Relaxed structures from a DFT study of an O vacancy near the interface of amorphous SiO2 on amorphous InGaZnO4

They can include metastable forms and reference structures, such as a clean host or a free molecule. Learned potentials proposed many of the starting structures, and made any amorphous part.

A reaction's end (Ga20H2In20O149Si35Zn20, charge +2), relaxed in HSE06:
246
Lattice="11 0 0 0 11 0 0 0 26.3236" pbc="T T T"
Si 9.345 10.128 0.04
H 3.814 7.432 0.129
O 7.664 9.962 0.193
O 9.821 0.579 0.357
O 6.784 1.852 0.387
Zn 8.877 2.175 0.549
O 1.313 7.6 0.453
O 4.813 3.745 0.615
Zn 0.326 5.765 0.623
Ga 6.267 0.146 0.723
O 2.235 2.534 0.702
O 2.357 10.53 0.791
O 9.408 6.129 0.866
O 6.4 7.486 0.942
O 9.938 9.084 1.16
In 5.819 5.524 1.351
H 3.018 7.668 1.705
In 8.442 7.679 1.655
Ga 0.66 8.68 1.908
Zn 2.918 3.875 1.976
In 1.926 0.993 2.154
O 8.991 3.211 2.173
O 0.941 4.695 2.188
O 2.969 8.145 2.538
O 5.967 10.701 2.457
O 4.138 5.274 2.704
Zn 4.594 9.308 2.79
Ga 10.63 3.529 2.878
O 0.807 10.162 3.028
O 10.97 7.422 3.112
O 0.351 1.882 3.222
O 5.863 2.67 3.21
O 6.74 5.471 3.345
Zn 7.752 2.49 3.41
O 3.442 10.783 3.446
O 3.022 2.455 3.458
O 8.087 8.55 3.461
Ga 5.347 4.301 3.827
Zn 7.378 10.285 3.843
Zn 0.741 5.813 3.932
Zn 3.664 6.848 3.899
In 4.966 1.051 4.09
O 8.445 0.861 4.235
O 5.085 8.118 4.334
Zn 6.758 7.233 4.418
Ga 2.042 10.039 4.367
O 10.34 4.419 4.528
In 10.499 0.658 4.662
In 9.807 8.058 4.728
O 2.325 6.074 4.999
Ga 2.506 2.169 5.215
O 6.158 10.79 5.297
In 8.433 4.836 5.428
O 8.308 6.818 5.446
O 1.606 0.546 5.469
O 7.216 3.202 5.533
O 4.728 4.579 5.511
O 10.438 9.791 5.547
O 2.52 8.925 5.664
O 4.178 1.79 5.915
O 0.042 6.974 6.121
Zn 5.139 9.203 6.08
O 10.013 1.857 6.324
O 1.826 3.52 6.291
In 7.856 1.253 6.379
Ga 3.102 4.94 6.381
Zn 10.857 3.614 6.469
Ga 1.779 7.469 6.521
Ga 5.623 3.567 6.832
O 6.235 7.971 7.152
O 9.436 4.812 7.307
In 2.038 10.412 7.371
O 2.923 6.378 7.473
Zn 10.058 9.771 7.476
O 8.205 10.524 7.462
O 6.096 1.858 7.589
O 4.205 10.12 7.571
Ga 4.486 0.942 7.691
O 6.599 4.917 7.711
Ga 10.104 6.56 7.682
O 3.948 3.875 7.919
Ga 7.534 8.897 7.999
O 9.213 8.082 8.137
O 2.719 1.237 8.205
O 1.487 8.551 8.167
Zn 10.282 1.57 8.391
O 0.273 10.919 8.417
O 8.441 2.244 8.469
Ga 2.356 2.982 8.514
Zn 5.761 6.652 8.509
Ga 7.934 4.044 8.686
O 0.505 3.199 8.751
O 0.418 6.057 8.872
Ga 6.782 1.518 9.445
In 2.308 6.978 9.445
O 4.338 7.66 9.559
O 5.033 0.711 9.657
O 6.902 9.19 9.711
Ga 10.78 4.587 9.776
In 4.787 9.619 9.835
Zn 4.794 4.085 9.908
O 8.955 4.938 9.946
O 6.585 3.333 9.952
Zn 0.864 9.659 10.058
O 3.088 3.014 10.28
O 6.327 6.193 10.473
O 3.526 5.55 10.605
O 2.838 10.148 10.752
O 7.648 0.791 10.881
O 10.302 10.463 10.886
In 8.354 9.801 11.044
In 3.11 1.131 11.071
O 1.38 8.018 11.102
Ga 7.957 5.877 11.275
O 0.554 4.974 11.391
Ga 4.797 6.753 11.371
O 9.775 2.579 11.468
Zn 2.385 4.294 11.583
O 9.009 7.304 11.722
Ga 10.594 0.976 11.94
In 7.746 2.662 11.905
O 1.288 1.667 12.051
O 4.778 8.548 12.062
O 5.707 2.55 12.369
In 0.148 6.941 12.394
O 7.613 4.654 12.605
Zn 10.563 3.886 12.697
In 2.716 8.947 12.775
O 7.619 9.537 12.944
O 3.613 1.164 13.109
O 4.597 5.76 13.099
O 2.222 6.898 13.394
O 9.934 0.087 13.472
O 2.5 4.213 13.506
Si 5.127 1.578 13.562
Zn 8.542 7.92 13.596
Ga 5.78 9.232 13.562
O 5.946 0.179 13.665
O 10.261 5.549 13.699
O 10.438 8.432 13.731
O 1.389 10.187 13.749
In 5.977 4.262 13.938
Si 3.152 5.671 13.928
Zn 7.912 0.225 14.005
In 1.94 2.12 14.067
O 8.253 2.149 14.079
O 10.882 2.721 14.191
Si 10.867 9.922 14.18
O 6.642 7.756 14.4
O 4.101 9.245 14.523
O 5.133 2.576 14.801
Si 9.5 2.608 15.039
Si 9.79 5.52 15.244
O 8.672 6.703 15.43
O 3.465 5.701 15.507
O 9.143 4.088 15.599
O 6.402 5.322 15.566
Si 7.02 6.762 15.638
O 10.433 10.078 15.75
O 2.115 2.062 16.034
Si 4.086 9.731 16.088
O 0.067 5.796 16.17
O 5.425 10.623 16.249
O 9.774 1.607 16.269
O 7.942 10.849 16.376
O 2.788 10.569 16.506
Si 9.554 0.063 16.674
Si 3.626 5.162 17.032
O 6.677 7.452 17.048
O 4.418 3.78 17.082
O 4.254 8.507 17.108
Si 6.553 0.235 17.2
Si 2.502 1.032 17.178
O 6.341 1.824 17.38
O 2.126 5.002 17.634
Si 0.628 5.596 17.657
Si 4.997 2.565 17.942
Si 5.291 7.542 17.878
O 3.827 1.452 18.03
O 4.487 6.157 17.979
O 9.913 10.822 18.216
O 1.306 0.907 18.257
O 0.653 7.073 18.321
O 10.63 4.635 18.5
O 6.561 10.549 18.657
Si 10.943 0.749 19.073
O 10.148 2.139 19.289
O 5.78 8.119 19.319
O 5.414 3.133 19.411
O 2.698 8.213 19.612
Si 1.274 7.452 19.744
Si 10.389 3.652 19.752
Si 5.966 9.649 19.846
O 4.471 10.053 20.338
O 3.15 3.949 20.434
O 0.265 0.08 20.5
O 1.519 6.098 20.578
O 0.285 8.441 20.553
O 0.676 3.626 20.71
Si 4.736 3.878 20.651
O 9.145 4.172 20.681
O 5.207 5.418 20.849
Si 3.432 8.939 20.863
Si 1.855 4.62 21.092
O 6.894 9.827 21.148
Si 0.704 9.793 21.348
O 2.285 9.722 21.693
O 4.133 7.772 21.766
O 5.044 3.08 22.022
Si 5.056 6.481 22.046
Si 8.9 3.998 22.259
O 6.568 6.957 22.329
O 7.621 3.082 22.555
O 2.03 4.761 22.693
Si 6.875 10.419 22.658
O 6.177 0.867 22.771
O 8.984 8.076 22.773
O 10.953 9.838 22.766
Si 6.186 2.457 22.956
O 10.24 3.469 22.982
O 8.626 5.442 23.041
Si 7.929 6.929 23.137
O 8.439 10.646 23.053
O 4.446 5.7 23.368
Si 9.522 9.5 23.363
O 6.179 9.39 23.675
Si 3.003 5.145 23.898
O 5.839 2.848 24.497
Si 10.663 3.458 24.544
O 2.396 6.428 24.723
O 7.642 6.99 24.75
O 0.861 2.41 24.777
O 3.067 3.809 24.832
O 2.805 9.162 25.015
O 9.695 9.406 24.967
O 3.114 1.013 25.061
O 10.95 4.957 25.161
O 9.241 3.164 25.29
Si 2.357 2.444 25.402
In 8.755 5.267 25.451
In 6.358 8.558 25.458
Si 2.544 7.703 25.682
Si 3.266 10.553 25.796
Si 6.04 3.187 26.052
O 4.883 10.278 26.146
O 7.026 4.488 26.268

A reaction's end (Ga20H2In20O149Si35Zn20, charge +2), relaxed in HSE06 under constraints:
246
Lattice="11 0 0 0 11 0 0 0 26.3236" pbc="T T T"
Si 9.402 10.127 0.066
O 7.715 9.986 0.201
O 9.886 0.584 0.348
O 6.848 1.838 0.359
O 1.176 7.612 0.401
H 3.896 7.54 0.486
Zn 8.92 2.166 0.581
O 4.874 3.712 0.592
Ga 6.303 0.152 0.737
O 2.241 2.596 0.733
Zn 0.271 5.708 0.675
O 2.363 10.598 0.816
O 9.378 6.091 0.858
O 6.435 7.454 0.891
H 3.386 7.712 1.041
O 9.981 9.081 1.18
In 5.856 5.481 1.312
In 8.526 7.658 1.726
Zn 2.754 3.945 2.082
Ga 0.696 8.666 2.073
In 1.888 1.049 2.205
O 8.93 3.207 2.198
O 0.852 4.732 2.258
O 5.951 10.713 2.45
O 4.059 5.322 2.621
O 2.527 8.391 2.774
Zn 4.512 9.37 2.79
Ga 10.538 3.556 2.948
O 10.756 7.412 3.135
O 0.678 10.269 3.095
O 5.82 2.692 3.205
O 0.323 1.948 3.262
O 6.658 5.46 3.3
O 3.418 10.884 3.407
O 2.984 2.537 3.508
Zn 7.712 2.506 3.479
O 8.001 8.552 3.464
Zn 3.443 6.909 3.722
Ga 5.225 4.321 3.77
Zn 7.338 10.301 3.853
In 4.957 1.08 4.112
Zn 0.58 5.862 4.053
O 4.954 8.098 4.218
Ga 2.107 9.855 4.204
O 8.434 0.846 4.267
Zn 6.639 7.221 4.326
In 10.531 0.594 4.644
O 10.22 4.439 4.584
In 9.669 8.074 4.811
O 2.261 6.071 4.976
Ga 2.472 2.142 5.247
O 6.066 10.73 5.276
O 1.629 0.498 5.427
O 8.157 6.821 5.435
O 7.192 3.146 5.527
O 4.699 4.589 5.486
In 8.298 4.853 5.553
O 10.344 9.776 5.62
O 2.502 8.94 5.697
O 4.185 1.841 5.938
Zn 5.04 9.165 6.049
O 10.997 6.961 6.119
O 10.041 1.822 6.325
O 1.803 3.515 6.32
Ga 3.072 4.95 6.341
In 7.901 1.252 6.406
Zn 10.816 3.606 6.439
Ga 1.745 7.475 6.522
Ga 5.558 3.502 6.793
O 6.159 7.959 7.133
O 9.425 4.811 7.337
In 1.988 10.416 7.308
O 2.878 6.362 7.46
Zn 10.007 9.778 7.544
O 8.145 10.518 7.502
O 6.089 1.813 7.595
O 6.605 4.87 7.635
O 4.17 10.1 7.584
Ga 4.466 0.914 7.699
Ga 10.094 6.558 7.711
O 3.945 3.88 7.913
Ga 7.466 8.879 7.977
O 9.151 8.06 8.12
O 2.694 1.232 8.176
O 1.452 8.547 8.167
Zn 10.299 1.582 8.396
O 0.26 10.916 8.436
O 8.442 2.235 8.46
Ga 2.342 2.982 8.483
Zn 5.731 6.614 8.476
Ga 7.907 4.023 8.688
O 0.495 3.194 8.766
O 0.392 6.059 8.902
Ga 6.759 1.497 9.431
In 2.289 6.968 9.44
O 4.319 7.631 9.546
O 5.001 0.699 9.668
O 6.864 9.161 9.704
Ga 10.761 4.57 9.784
In 4.751 9.599 9.807
O 6.563 3.317 9.936
Zn 4.767 4.065 9.889
O 8.934 4.905 9.955
Zn 0.866 9.652 10.047
O 3.068 2.999 10.262
O 6.316 6.165 10.444
O 3.507 5.534 10.601
O 2.827 10.13 10.759
O 7.634 0.779 10.862
O 10.29 10.432 10.896
In 8.332 9.788 11.01
In 3.108 1.118 11.059
O 1.371 8.005 11.104
Ga 7.942 5.863 11.267
Ga 4.788 6.734 11.349
O 0.54 4.955 11.398
O 9.77 2.551 11.475
Zn 2.37 4.273 11.574
O 9.003 7.282 11.716
Ga 10.591 0.947 11.943
In 7.742 2.65 11.891
O 1.285 1.641 12.052
O 4.774 8.524 12.052
O 5.711 2.537 12.366
In 0.144 6.926 12.393
O 7.607 4.64 12.599
Zn 10.553 3.867 12.701
In 2.715 8.93 12.762
O 7.617 9.529 12.92
O 3.616 1.153 13.1
O 4.601 5.744 13.087
O 2.223 6.883 13.39
O 9.941 0.071 13.488
O 2.504 4.197 13.499
Ga 5.786 9.216 13.541
Si 5.13 1.564 13.556
Zn 8.543 7.915 13.58
O 5.952 0.167 13.664
O 10.265 5.533 13.705
O 10.435 8.415 13.742
O 1.396 10.162 13.757
In 5.976 4.25 13.932
Si 3.156 5.656 13.915
Zn 7.92 0.214 13.985
In 1.944 2.105 14.06
O 8.26 2.138 14.084
O 10.889 2.71 14.196
Si 10.875 9.903 14.191
O 6.66 7.748 14.392
O 4.118 9.232 14.515
O 5.136 2.561 14.798
Si 9.508 2.596 15.043
Si 9.799 5.508 15.251
O 8.682 6.689 15.439
O 3.475 5.692 15.496
O 9.155 4.075 15.61
O 6.405 5.316 15.559
Si 7.033 6.753 15.63
O 10.457 10.066 15.767
O 2.123 2.051 16.029
Si 4.109 9.719 16.075
O 0.076 5.79 16.177
O 9.789 1.599 16.277
O 5.449 10.607 16.254
O 7.967 10.835 16.387
O 2.812 10.561 16.49
Si 9.577 0.056 16.684
Si 3.647 5.157 17.018
O 6.691 7.447 17.041
O 4.436 3.774 17.067
O 4.265 8.496 17.101
Si 6.577 0.227 17.197
Si 2.526 1.02 17.164
O 6.363 1.816 17.375
O 2.151 5 17.633
Si 0.657 5.605 17.656
Si 5.016 2.559 17.924
Si 5.306 7.536 17.868
O 3.851 1.444 18.016
O 4.505 6.149 17.974
O 9.938 10.833 18.232
O 1.348 0.876 18.26
O 0.697 7.088 18.311
O 10.673 4.657 18.528
O 6.592 10.55 18.661
Si 10.987 0.747 19.079
O 10.229 2.154 19.303
O 5.793 8.116 19.311
O 5.419 3.134 19.396
O 2.738 8.24 19.605
Si 1.314 7.48 19.73
Si 10.446 3.666 19.771
Si 6.007 9.641 19.843
O 4.523 10.059 20.36
O 0.308 0.094 20.518
O 3.186 3.985 20.495
O 0.324 8.465 20.544
Si 4.778 3.888 20.646
O 1.562 6.139 20.584
O 9.179 4.152 20.686
O 0.714 3.678 20.762
O 5.275 5.423 20.832
Si 3.479 8.944 20.863
Si 1.893 4.676 21.13
O 6.95 9.789 21.14
Si 0.751 9.803 21.355
O 2.332 9.713 21.709
O 4.174 7.765 21.761
O 5.102 3.087 22.01
Si 5.128 6.492 22.021
Si 8.948 3.987 22.264
O 6.637 6.981 22.291
O 7.674 3.074 22.582
Si 6.93 10.409 22.638
O 6.228 0.855 22.705
O 2.072 4.885 22.736
O 9.06 8.085 22.753
O 0.021 9.834 22.79
Si 6.232 2.438 22.938
O 10.285 3.475 23.003
O 8.681 5.446 23.014
O 8.493 10.646 23.038
Si 7.999 6.937 23.099
O 4.537 5.707 23.357
Si 9.576 9.507 23.369
O 6.232 9.405 23.681
Si 3.111 5.164 23.912
O 5.856 2.785 24.476
Si 10.732 3.486 24.559
O 7.718 6.997 24.707
O 0.941 2.451 24.77
O 3.137 3.844 24.845
O 2.625 6.476 24.841
O 9.733 9.404 24.976
O 3.174 1.061 25.102
O 0.021 5.002 25.148
O 2.834 9.181 25.082
O 9.335 3.184 25.339
Si 2.413 2.491 25.444
In 8.78 5.267 25.417
In 6.5 8.566 25.451
Si 2.255 7.8 25.591
Si 3.31 10.62 25.864
Si 6.089 3.16 26.02
O 7.053 4.48 26.178
O 4.904 10.284 26.165
